Relaxed structures from a DFT study of Cl on O's site in amorphous InGaZnO4

They can include metastable forms and reference structures, such as a clean host or a free molecule. Learned potentials proposed many of the starting structures, and made any amorphous part.

A periodic cell (1 Cl, 24 Ga, 24 In, 95 O and 24 Zn atoms, charge +1), relaxed in r2SCAN:
168
Lattice="12.8387 0 0 0 12.8387 0 0 0 12.8387" pbc="T T T"
O 2.414 6.028 0.164
O 12.609 9.35 0.158
Zn 3.413 10.329 0.235
In 12.36 12.63 0.248
In 6.476 12.238 0.282
O 6.655 3.752 0.44
O 9.802 6.481 0.414
Zn 11.315 2.84 0.546
O 7.076 10.011 0.483
O 9.905 9.655 0.603
In 0.811 7.652 0.676
In 8.496 8.146 0.662
Ga 5.188 2.757 0.89
Zn 9.211 11.416 0.926
In 1.491 2.505 0.981
O 4.938 6.232 1.014
O 2.766 8.524 0.961
O 5.318 0.966 1.097
Zn 8.39 3.611 1.449
O 4.73 11.177 1.374
O 12.475 1.609 1.573
Ga 3.438 5.204 1.601
O 0.767 11.571 1.723
O 10.911 12.038 1.651
Zn 10.895 5.991 1.948
Zn 11.969 10.271 1.851
O 10.452 4.027 2.022
O 7.766 12.221 1.995
O 1.908 4.08 2.188
Zn 4.075 12.771 2.22
O 12.747 6.669 2.299
O 2.514 1.215 2.459
O 4.57 3.682 2.466
In 6.269 9.984 2.466
O 7.64 8.262 2.58
Zn 6.074 6.795 2.652
O 7.495 2.358 2.797
O 7.588 5.301 2.753
Ga 3.107 8.161 2.813
Zn 11.583 0.442 3.038
O 2.875 6.321 3.056
O 4.89 8.463 3.113
Ga 1.5 12.525 3.093
Ga 8.183 0.717 3.216
O 10.102 6.781 3.516
O 1.683 9.04 3.514
O 11.376 9.444 3.524
In 0.787 5.254 3.641
Zn 9.424 8.575 3.553
O 10.012 1.423 3.66
In 3.004 2.828 3.7
Ga 10.592 3.22 3.671
In 6.333 3.865 3.671
Zn 12.777 8.144 3.793
O 3.07 11.903 3.939
Ga 8.755 5.771 4.129
O 0.227 0.228 4.258
O 12.3 3.65 4.259
O 5.402 5.752 4.322
O 6.026 10.575 4.422
O 9.297 4.063 4.706
O 8.125 12.659 4.81
O 4.362 1.894 4.92
O 2.344 4.393 4.867
Ga 3.606 5.795 4.92
Zn 2.198 10.258 4.893
O 0.082 6.687 5.027
Zn 5.053 8.965 5.121
O 9.031 9.528 5.142
Zn 4.117 12.814 5.37
O 3.45 7.534 5.453
In 10.982 10.1 5.55
Zn 9.71 0.656 5.68
O 6.715 3.764 5.744
Ga 7.047 11.423 5.674
O 8.204 6.418 5.773
O 10.918 12.102 5.949
O 0.562 10.389 6.002
Ga 8.505 3.331 6.224
In 12.478 3.239 6.296
O 3.686 10.076 6.251
In 0.08 12.439 6.303
In 6.192 6.039 6.396
O 5.769 12.681 6.444
O 10.571 2.498 6.459
O 6.148 8.141 6.515
Zn 8.118 8.613 6.527
In 4.826 3.016 6.601
O 4.247 5.036 6.676
Ga 12.744 6.492 6.791
O 2.581 12.678 6.817
O 8.382 1.562 6.945
O 0.468 1.522 6.988
O 0.694 4.786 7.133
In 3.026 8.189 7.317
O 11.414 8.987 7.255
O 7.433 10.523 7.258
Zn 9.316 6.044 7.372
Ga 6.817 0.839 7.596
O 11.219 5.911 7.688
O 0.939 7.725 7.7
Ga 3.181 11.158 7.652
O 3.094 2.704 7.759
O 8.671 4.235 7.844
Ga 2.032 1.267 7.873
Ga 0.218 9.722 7.895
O 5.983 2.385 8.179
In 2.438 4.603 8.233
O 8.839 7.724 8.246
Zn 6.175 9.401 8.155
O 12.598 11.53 8.326
In 9.964 2.234 8.451
O 2.114 9.856 8.457
O 6.248 5.962 8.588
O 3.031 6.492 8.727
O 4.579 8.587 8.876
Zn 10.461 8.749 8.918
O 11.892 3.136 9.074
O 7.179 0.039 9.193
Ga 11.762 4.979 9.184
O 3.969 11.691 9.212
In 6.978 3.914 9.29
Ga 4.756 6.739 9.343
O 10.271 0.43 9.474
O 1.487 0.75 9.577
Ga 1.02 7.538 9.638
Ga 11.362 11.798 9.623
O 0.553 5.733 9.693
O 12.655 8.967 9.77
O 10.012 10.494 9.831
O 7.154 9.322 10.023
Zn 5.475 12.79 10
O 8.667 2.653 10.063
In 8.096 11.265 10.061
In 8.068 7.326 10.15
Zn 3.395 9.572 10.185
O 2.236 3.624 10.274
Ga 2.796 12.553 10.446
In 0.224 2.167 10.532
O 10.634 5.18 10.608
O 4.097 1.068 10.711
O 5.369 3.847 10.659
O 7.768 5.314 10.79
O 10.061 8 10.843
Ga 3.86 2.895 10.97
O 2.114 8.055 11.05
O 4.593 6.449 11.118
Zn 9.189 4.127 11.34
Zn 0.69 9.984 11.313
O 6.059 11.393 11.272
O 12.051 11.395 11.349
In 9.494 1.183 11.366
O 2.449 10.925 11.367
In 1.262 5.077 11.579
Ga 6.266 9.422 11.723
Zn 10.85 9.701 11.742
O 11.593 1.295 11.769
Ga 10.86 6.607 11.753
O 4.479 9.093 11.88
O 8.533 12.324 12.017
O 7.068 7.592 12.062
In 6.089 5.417 12.151
O 12.606 6.46 12.197
O 0.273 3.404 12.309
Ga 3.593 7.448 12.324
Cl 1.935 0.498 12.515
O 9.448 2.826 12.746
O 3.57 3.202 12.835

A periodic cell (1 Cl, 24 Ga, 24 In, 95 O and 24 Zn atoms, charge +1), relaxed in HSE06:
168
Lattice="12.8387 0 0 0 12.8387 0 0 0 12.8387" pbc="T T T"
O 2.427 6.023 0.134
O 12.622 9.34 0.175
Zn 3.413 10.323 0.232
In 6.474 12.231 0.314
In 12.37 12.636 0.25
O 6.652 3.744 0.429
O 9.822 6.515 0.417
O 7.053 10.022 0.503
Zn 11.317 2.841 0.55
O 9.879 9.671 0.581
In 0.808 7.637 0.683
In 8.502 8.159 0.666
Ga 5.192 2.75 0.889
O 2.76 8.505 0.946
Zn 9.227 11.441 0.924
In 1.496 2.508 0.976
O 4.958 6.194 1.012
O 5.322 0.962 1.103
Zn 8.384 3.594 1.442
O 4.721 11.17 1.385
O 12.487 1.616 1.566
Ga 3.441 5.208 1.586
O 10.935 12.034 1.646
O 0.777 11.598 1.729
Zn 12.01 10.285 1.874
O 10.454 4.017 2.032
Zn 10.887 5.984 1.956
O 7.794 12.26 1.978
O 1.918 4.082 2.17
Zn 4.074 12.77 2.227
O 12.758 6.654 2.3
O 2.512 1.233 2.462
O 4.582 3.671 2.466
In 6.245 9.948 2.462
Zn 6.078 6.772 2.645
O 7.645 8.255 2.566
O 7.497 2.363 2.805
O 7.593 5.289 2.776
Ga 3.109 8.148 2.797
Zn 11.586 0.45 3.032
O 2.881 6.316 3.042
O 4.886 8.444 3.109
Ga 1.5 12.555 3.099
Ga 8.189 0.727 3.22
O 10.098 6.758 3.529
O 1.702 9.032 3.515
O 11.405 9.433 3.537
In 0.788 5.239 3.633
Zn 9.435 8.553 3.555
O 10.016 1.425 3.664
In 3.019 2.841 3.685
Ga 10.589 3.221 3.683
In 6.334 3.864 3.669
Zn 12.802 8.125 3.807
O 3.062 11.927 3.944
Ga 8.757 5.752 4.149
O 0.221 0.227 4.263
O 12.295 3.652 4.269
O 5.398 5.74 4.321
O 6.033 10.555 4.403
O 9.301 4.05 4.728
O 2.342 4.394 4.84
O 8.115 12.661 4.804
O 4.339 1.912 4.931
Ga 3.604 5.791 4.913
Zn 2.198 10.267 4.89
O 0.096 6.657 5.032
Zn 5.048 8.955 5.127
O 9.064 9.49 5.146
Zn 4.094 0.004 5.392
O 3.447 7.521 5.464
In 10.984 10.097 5.546
Zn 9.704 0.646 5.684
O 6.706 3.751 5.731
Ga 7.021 11.432 5.659
O 8.194 6.393 5.785
O 10.917 12.091 5.932
O 0.571 10.414 6.015
Ga 8.482 3.33 6.233
In 12.481 3.221 6.289
O 3.679 10.066 6.257
In 0.061 12.443 6.304
In 6.178 6.029 6.385
O 5.774 12.699 6.433
O 10.588 2.485 6.482
O 6.144 8.118 6.511
Zn 8.102 8.611 6.516
In 4.823 3.017 6.604
O 4.237 5.019 6.654
Ga 12.761 6.46 6.794
O 2.6 12.681 6.846
O 8.387 1.562 6.946
O 0.484 1.515 6.97
O 0.693 4.753 7.148
O 7.409 10.504 7.213
In 3.017 8.178 7.318
O 11.414 9.025 7.264
Zn 9.312 6.044 7.389
Ga 6.822 0.839 7.596
O 11.226 5.903 7.684
O 0.934 7.713 7.695
Ga 3.169 11.144 7.654
O 3.098 2.7 7.765
O 8.666 4.227 7.847
Ga 2.032 1.27 7.879
Ga 0.212 9.743 7.901
O 5.997 2.393 8.162
In 2.447 4.593 8.227
Zn 6.18 9.389 8.155
O 8.826 7.721 8.27
O 12.586 11.547 8.334
O 2.105 9.842 8.448
In 9.961 2.245 8.453
O 6.209 5.914 8.553
O 3.035 6.475 8.709
O 4.574 8.573 8.862
Zn 10.437 8.78 8.908
O 11.879 3.142 9.107
O 7.157 0.004 9.176
Ga 11.761 4.984 9.187
O 3.947 11.667 9.226
In 6.967 3.924 9.283
Ga 4.754 6.728 9.326
O 10.292 0.461 9.49
O 1.479 0.771 9.586
Ga 1.008 7.547 9.625
Ga 11.351 11.809 9.632
O 0.54 5.749 9.703
O 12.661 8.981 9.77
O 9.992 10.522 9.832
O 7.153 9.343 10.037
Zn 5.461 12.767 10.009
O 8.661 2.658 10.057
In 8.087 11.284 10.112
In 8.094 7.358 10.187
Zn 3.397 9.587 10.173
O 2.255 3.651 10.268
Ga 2.781 12.559 10.445
In 0.203 2.16 10.541
O 10.629 5.206 10.605
O 4.083 1.068 10.694
O 5.373 3.84 10.66
O 7.748 5.341 10.779
O 10.08 8.013 10.846
Ga 3.859 2.895 10.966
O 2.122 8.056 11.02
O 4.618 6.469 11.107
Zn 9.179 4.145 11.312
Zn 0.685 9.988 11.32
O 6.074 11.408 11.302
In 9.499 1.207 11.366
O 2.438 10.937 11.372
O 12.045 11.4 11.358
In 1.263 5.074 11.566
Ga 6.264 9.425 11.736
Zn 10.854 9.712 11.749
O 11.593 1.292 11.785
Ga 10.874 6.619 11.756
O 4.476 9.1 11.87
O 8.54 12.357 12.013
In 6.076 5.4 12.139
O 7.088 7.619 12.069
O 12.615 6.452 12.205
O 0.294 3.399 12.295
Ga 3.566 7.457 12.273
Cl 1.933 0.505 12.519
O 9.458 2.85 12.728
O 3.579 3.186 12.831

A periodic cell (1 Cl, 24 Ga, 24 In, 95 O and 24 Zn atoms, charge -1), relaxed in r2SCAN:
168
Lattice="12.8387 0 0 0 12.8387 0 0 0 12.8387" pbc="T T T"
O 2.402 5.974 0.026
O 12.552 9.242 0.043
In 12.58 12.624 0.111
Zn 3.372 10.327 0.254
In 6.468 12.197 0.341
O 6.629 3.67 0.385
O 9.81 6.528 0.363
In 0.831 7.57 0.522
O 9.881 9.68 0.516
O 7.083 9.976 0.497
Zn 11.315 2.749 0.592
In 1.648 2.226 0.705
In 8.479 8.149 0.651
Zn 9.331 11.533 0.778
Ga 5.174 2.679 0.864
O 2.77 8.458 0.912
O 4.923 6.17 0.955
O 5.28 0.892 1.113
Zn 8.333 3.589 1.433
O 4.765 11.103 1.431
Ga 3.379 5.148 1.494
O 11.144 11.877 1.472
O 12.601 1.488 1.559
Cl 1.426 11.297 1.566
Zn 11.576 9.929 1.655
Zn 10.887 5.93 1.881
O 7.921 12.273 1.897
O 1.862 3.973 1.975
O 10.434 3.96 1.999
O 12.715 6.715 2.196
Zn 3.981 12.642 2.256
O 2.584 1.178 2.352
O 4.525 3.678 2.363
In 6.27 9.883 2.47
Zn 6.013 6.672 2.612
O 7.629 8.166 2.566
O 7.483 5.16 2.743
O 7.466 2.324 2.798
Ga 3.1 8.133 2.763
Zn 11.611 0.321 2.888
O 2.833 6.301 2.931
O 4.887 8.403 3.095
Ga 8.234 0.72 3.177
In 0.773 5.241 3.449
O 10.075 1.36 3.513
O 10.037 6.636 3.459
O 1.742 9.046 3.537
O 11.313 9.338 3.487
In 2.947 2.892 3.654
Ga 10.602 3.176 3.684
In 6.179 3.707 3.719
Zn 0.004 8.165 3.731
Zn 9.35 8.396 3.67
Ga 1.603 0.353 3.774
O 12.278 3.727 4.143
Ga 8.676 5.638 4.074
O 3.105 12.117 4.157
O 12.832 12.518 4.216
O 5.335 5.695 4.293
O 6.086 10.572 4.398
O 9.238 3.945 4.682
O 4.61 2.145 4.782
O 2.284 4.515 4.775
Zn 2.172 10.375 4.849
O 8.21 12.659 4.767
O 1.621 1.828 4.88
Ga 3.552 5.825 4.878
O 0.113 6.666 4.909
Zn 5.034 8.997 5.102
O 9.019 9.473 5.165
O 3.47 7.552 5.402
Zn 4.176 0.245 5.487
In 10.977 10.088 5.496
Zn 9.813 0.685 5.602
Ga 7.073 11.485 5.644
O 8.17 6.368 5.694
O 6.646 3.866 5.79
In 0.097 2.918 5.96
O 0.574 10.401 6.023
O 10.856 2.309 6.249
Ga 8.368 3.367 6.199
O 3.651 10.063 6.185
O 10.782 12.012 6.17
In 6.144 6.096 6.338
In 12.787 12.406 6.427
O 5.874 12.804 6.395
O 6.134 8.189 6.492
In 4.739 3.088 6.636
Zn 8.036 8.733 6.624
O 4.148 5.095 6.693
Ga 12.803 6.386 6.658
O 8.431 1.613 6.927
O 0.637 4.657 7.06
O 2.813 12.761 7.067
Zn 9.346 6.107 7.246
O 11.396 9.041 7.235
In 3.044 8.2 7.272
O 7.41 10.603 7.257
O 0.36 1.371 7.351
O 11.238 6.052 7.603
O 0.953 7.699 7.577
Ga 6.856 0.891 7.655
Ga 3.295 11.124 7.654
O 3.012 2.685 7.758
O 8.776 4.261 7.765
Ga 0.247 9.666 7.862
Ga 2.013 1.211 8.121
O 5.987 2.442 8.142
In 10.099 2.326 8.234
In 2.357 4.614 8.219
O 8.822 7.736 8.219
Zn 5.979 9.683 8.199
O 12.674 11.464 8.374
O 6.212 5.897 8.517
O 2.164 9.862 8.471
O 2.933 6.527 8.76
O 4.579 8.481 8.828
Zn 10.45 8.776 8.866
O 4.597 11.132 8.935
O 11.787 3.273 9.089
Ga 11.727 5.089 9.081
In 7.027 3.939 9.233
O 7.084 0.114 9.287
Ga 4.726 6.689 9.285
O 10.708 0.694 9.506
Ga 1.143 7.489 9.544
O 0.538 5.726 9.643
Ga 11.383 11.811 9.572
O 12.706 8.891 9.7
O 9.964 10.609 9.736
O 1.362 0.838 9.836
O 8.743 2.685 9.915
O 7.121 9.343 10.018
In 8.003 11.274 10.04
Zn 5.244 12.62 10.016
In 8.048 7.351 10.115
Zn 3.538 9.787 10.129
O 2.433 3.794 10.213
In 12.557 1.95 10.447
O 10.514 5.361 10.437
O 5.459 3.773 10.637
O 3.923 0.992 10.724
O 7.75 5.337 10.755
O 10.053 8.089 10.799
Ga 3.908 2.88 10.87
O 4.62 6.441 11.072
O 2.052 8.1 11.081
Zn 9.237 4.177 11.247
Zn 0.784 9.933 11.196
In 9.366 1.253 11.296
O 6.043 11.384 11.334
O 12.107 11.351 11.274
Ga 2.307 0.178 11.361
O 2.473 11.103 11.401
In 1.202 4.923 11.511
Zn 10.886 9.723 11.641
Ga 10.853 6.666 11.686
Ga 6.249 9.408 11.73
O 4.446 9.12 11.831
O 8.538 12.332 11.935
O 11.354 1.221 12.001
O 7.065 7.603 12.036
In 6.071 5.355 12.116
O 0.236 3.215 12.165
O 12.545 6.288 12.191
Ga 3.558 7.446 12.217
O 9.393 2.914 12.676
O 3.591 3.077 12.735

A periodic cell (1 Cl, 24 Ga, 24 In, 95 O and 24 Zn atoms, charge -1), relaxed in HSE06:
168
Lattice="12.8387 0 0 0 12.8387 0 0 0 12.8387" pbc="T T T"
O 2.413 5.981 0.006
O 12.567 9.231 0.053
In 12.589 12.646 0.103
Zn 3.369 10.327 0.247
O 6.614 3.657 0.381
O 9.837 6.57 0.37
In 6.455 12.198 0.382
In 0.832 7.562 0.545
O 9.883 9.701 0.517
O 7.078 9.998 0.522
Zn 11.314 2.761 0.589
In 1.64 2.239 0.713
In 8.494 8.172 0.656
Zn 9.345 11.561 0.766
Ga 5.16 2.671 0.87
O 4.934 6.138 0.945
O 2.763 8.448 0.898
O 5.271 0.889 1.131
Zn 8.318 3.574 1.433
O 4.756 11.1 1.44
O 12.597 1.502 1.547
Ga 3.376 5.156 1.491
O 11.164 11.891 1.458
Cl 1.429 11.314 1.555
Zn 11.58 9.947 1.66
Zn 10.874 5.929 1.896
O 7.947 12.328 1.868
O 1.867 3.982 1.97
O 10.434 3.956 2.005
O 12.723 6.695 2.201
Zn 3.96 12.639 2.264
O 2.569 1.194 2.356
O 4.523 3.671 2.366
O 7.631 8.163 2.549
In 6.246 9.854 2.465
Zn 6.015 6.65 2.605
O 7.463 2.327 2.814
O 7.484 5.146 2.762
Ga 3.097 8.13 2.752
Zn 11.62 0.329 2.882
O 2.833 6.306 2.917
O 4.881 8.387 3.087
Ga 8.24 0.731 3.182
O 10.08 1.361 3.522
In 0.769 5.232 3.458
O 10.023 6.617 3.474
O 1.746 9.047 3.528
O 11.323 9.331 3.494
In 2.949 2.902 3.651
Ga 10.602 3.175 3.685
In 6.172 3.704 3.718
Zn 0.014 8.153 3.744
Zn 9.342 8.378 3.669
Ga 1.607 0.378 3.79
Ga 8.677 5.612 4.094
O 12.274 3.722 4.151
O 3.098 12.134 4.162
O 0.001 12.544 4.221
O 5.331 5.684 4.289
O 6.091 10.553 4.378
O 9.247 3.927 4.7
O 2.287 4.527 4.75
O 4.595 2.158 4.793
Zn 2.168 10.377 4.849
O 8.198 12.655 4.758
O 1.625 1.857 4.876
Ga 3.555 5.827 4.875
O 0.106 6.648 4.916
Zn 5.033 8.983 5.106
O 9.034 9.428 5.179
O 3.453 7.546 5.404
Zn 4.168 0.261 5.5
In 10.964 10.066 5.498
Zn 9.803 0.678 5.608
Ga 7.051 11.485 5.626
O 8.168 6.33 5.711
O 6.644 3.852 5.775
In 0.087 2.909 5.961
O 0.578 10.414 6.032
O 10.778 11.991 6.129
Ga 8.358 3.363 6.209
O 3.65 10.055 6.186
O 10.866 2.29 6.279
In 6.141 6.072 6.328
In 12.759 12.395 6.425
O 5.881 12.813 6.382
O 6.125 8.145 6.473
In 4.741 3.091 6.639
Zn 8.006 8.72 6.622
O 4.141 5.079 6.669
Ga 12.809 6.367 6.665
O 8.434 1.611 6.93
O 0.647 4.639 7.057
O 2.854 12.761 7.094
O 11.404 9.048 7.236
O 7.376 10.581 7.216
O 0.383 1.348 7.316
Zn 9.342 6.101 7.27
In 3.044 8.19 7.269
Ga 6.858 0.887 7.649
O 11.244 6.032 7.608
O 0.956 7.687 7.574
Ga 3.297 11.109 7.656
O 3.023 2.683 7.768
O 8.771 4.247 7.773
Ga 0.246 9.675 7.865
Ga 2.019 1.209 8.109
O 6.002 2.446 8.124
In 10.095 2.329 8.244
In 2.363 4.605 8.209
O 8.808 7.729 8.246
Zn 5.974 9.703 8.228
O 12.649 11.468 8.372
O 6.175 5.84 8.487
O 2.159 9.851 8.453
O 2.941 6.507 8.741
O 4.581 8.462 8.806
Zn 10.428 8.805 8.854
O 4.579 11.111 8.954
O 11.776 3.274 9.108
Ga 11.727 5.09 9.097
In 7.016 3.94 9.231
O 7.065 0.082 9.265
Ga 4.727 6.674 9.268
O 10.697 0.701 9.51
Ga 1.141 7.494 9.53
O 0.537 5.733 9.646
Ga 11.375 11.822 9.583
O 12.72 8.899 9.698
O 9.953 10.625 9.735
O 1.357 0.859 9.825
O 8.732 2.688 9.918
O 7.13 9.378 10.034
Zn 5.237 12.601 10.028
Zn 3.517 9.747 10.127
In 8.011 11.302 10.085
O 2.444 3.812 10.21
In 8.072 7.387 10.154
In 12.575 1.972 10.456
O 10.526 5.367 10.46
O 5.455 3.756 10.637
O 3.91 0.986 10.725
O 7.726 5.363 10.748
O 10.073 8.096 10.803
Ga 3.898 2.871 10.87
O 2.096 8.116 11.028
O 4.65 6.462 11.062
Zn 9.215 4.193 11.231
Zn 0.779 9.938 11.2
Ga 2.294 0.174 11.345
In 9.387 1.278 11.297
O 12.101 11.361 11.281
O 2.463 11.107 11.398
O 6.064 11.41 11.37
In 1.214 4.934 11.502
Ga 10.874 6.679 11.694
Ga 6.257 9.43 11.745
Zn 10.898 9.728 11.65
O 4.46 9.125 11.838
O 8.566 12.364 11.92
O 11.37 1.241 11.988
O 7.098 7.648 12.043
In 6.048 5.321 12.1
O 0.257 3.234 12.159
O 12.574 6.313 12.175
Ga 3.556 7.452 12.19
O 9.398 2.932 12.667
O 3.584 3.055 12.733

A periodic cell (24 Ga, 24 In, 96 O and 24 Zn atoms), relaxed in r2SCAN:
168
Lattice="12.8387 0 0 0 12.8387 0 0 0 12.8387" pbc="T T T"
In 12.303 12.73 0.024
O 2.434 6.046 0.156
Zn 3.702 10.382 0.15
O 0.044 9.533 0.328
O 6.605 3.659 0.433
In 6.521 12.32 0.421
O 9.839 6.566 0.45
O 9.966 9.671 0.493
O 7.16 10.038 0.53
Zn 11.249 2.855 0.582
In 8.483 8.187 0.643
In 0.92 7.716 0.704
In 1.54 2.344 0.918
Ga 5.13 2.709 0.947
O 2.904 8.555 0.942
Zn 9.258 11.477 0.868
O 4.973 6.211 1.019
O 5.3 0.945 1.287
O 12.43 1.535 1.532
Zn 8.323 3.586 1.484
O 11.121 11.906 1.527
Ga 3.421 5.237 1.623
O 4.763 11.131 1.573
Zn 11.596 9.975 1.704
O 10.399 4.034 2.041
Zn 10.899 5.994 1.981
O 1.889 4.059 2.126
O 7.875 12.18 2.1
O 12.748 6.75 2.282
O 2.514 1.17 2.42
O 4.529 3.731 2.45
Zn 4.011 12.697 2.355
In 6.363 9.981 2.528
O 7.689 8.219 2.584
Zn 6.077 6.739 2.67
O 7.525 5.192 2.804
Ga 3.187 8.241 2.796
Zn 11.613 0.369 2.933
O 7.496 2.343 2.88
O 2.868 6.409 3.011
O 4.97 8.472 3.159
Ga 8.248 0.731 3.261
O 1.762 9.172 3.468
O 11.334 9.362 3.524
O 10.091 1.396 3.596
In 0.784 5.309 3.587
O 10.082 6.668 3.58
Ga 10.59 3.222 3.695
Zn 9.383 8.435 3.679
In 2.965 2.944 3.754
In 6.22 3.755 3.787
Zn 0.06 8.227 3.804
Ga 1.64 0.402 3.915
O 12.267 3.76 4.194
Ga 8.707 5.667 4.151
O 3.136 12.148 4.2
O 0.035 12.492 4.195
O 5.392 5.761 4.336
O 6.156 10.588 4.491
O 9.28 3.986 4.772
O 4.616 2.18 4.876
O 2.327 4.59 4.872
Ga 3.609 5.897 4.928
Zn 2.223 10.374 4.897
O 8.26 12.707 4.868
O 1.611 1.903 4.955
O 0.114 6.747 5.023
Zn 5.071 9.032 5.154
O 9.035 9.502 5.197
O 3.468 7.629 5.425
Zn 4.26 0.257 5.522
In 11.004 10.061 5.54
Zn 9.842 0.716 5.692
Ga 7.144 11.515 5.698
O 8.203 6.431 5.77
O 6.694 3.895 5.855
In 0.025 2.944 6.025
O 0.612 10.391 6.053
O 3.687 10.076 6.226
O 10.794 11.993 6.194
Ga 8.422 3.373 6.288
O 10.823 2.328 6.392
In 6.19 6.128 6.413
In 12.794 12.374 6.437
O 5.917 12.782 6.466
O 6.169 8.25 6.585
Zn 8.098 8.644 6.598
In 4.734 3.195 6.702
O 4.239 5.21 6.723
Ga 12.745 6.454 6.772
O 8.421 1.632 7.014
O 0.532 4.676 7.14
O 2.91 12.774 7.064
O 11.498 8.942 7.217
O 0.371 1.342 7.319
Zn 9.348 6.072 7.347
In 3.059 8.168 7.328
O 7.528 10.622 7.327
Ga 6.825 0.959 7.706
O 0.998 7.675 7.693
Ga 3.347 11.13 7.692
O 2.986 2.766 7.813
O 11.232 6.119 7.828
O 8.794 4.267 7.862
Ga 0.295 9.668 7.913
Ga 2.046 1.219 8.037
O 5.954 2.487 8.205
Zn 5.975 9.599 8.241
O 8.832 7.74 8.254
In 10.111 2.216 8.386
In 2.185 4.578 8.396
O 12.682 11.466 8.393
O 2.185 9.88 8.491
O 6.279 5.934 8.615
O 2.938 6.416 8.841
O 4.561 8.389 8.862
Zn 10.609 8.545 8.874
O 4.635 11.065 8.979
O 11.867 3.141 9.197
Ga 11.743 4.973 9.181
In 8.286 11.256 9.229
O 7.098 0.087 9.304
In 7.027 3.951 9.315
O 10.08 0.273 9.351
Ga 4.716 6.603 9.352
Ga 1.141 7.475 9.646
Ga 11.373 11.801 9.566
O 1.449 0.731 9.718
O 0.563 5.676 9.739
O 10.095 10.408 9.652
O 12.714 8.883 9.765
O 8.725 2.692 9.991
O 7.176 9.543 9.989
In 8.003 7.397 10.125
Zn 5.358 12.521 10.088
Zn 3.52 9.66 10.154
O 2.17 3.568 10.397
In 0.217 2.176 10.646
O 4.006 0.971 10.731
O 5.353 3.803 10.654
O 10.679 5.201 10.669
O 7.774 5.335 10.843
O 10.06 7.997 10.805
Ga 3.854 2.837 10.967
O 4.591 6.376 11.142
O 2.138 8.128 11.088
Ga 2.476 12.827 11.093
In 9.307 1.18 11.298
Zn 9.232 4.136 11.343
Zn 0.742 9.921 11.319
O 12.02 11.325 11.286
Zn 10.691 9.777 11.529
O 2.496 11.023 11.463
O 11.401 1.298 11.621
O 5.648 11.438 11.638
In 1.174 5.063 11.695
Ga 6.337 9.612 11.702
Ga 10.875 6.653 11.774
O 4.568 9.058 11.796
O 7.093 7.713 11.993
In 6.073 5.347 12.168
O 12.636 6.602 12.197
O 8.44 12.421 12.176
Ga 3.636 7.472 12.293
O 1.364 0.719 12.377
O 0.167 3.419 12.42
O 9.383 2.832 12.756
O 3.533 3.018 12.822
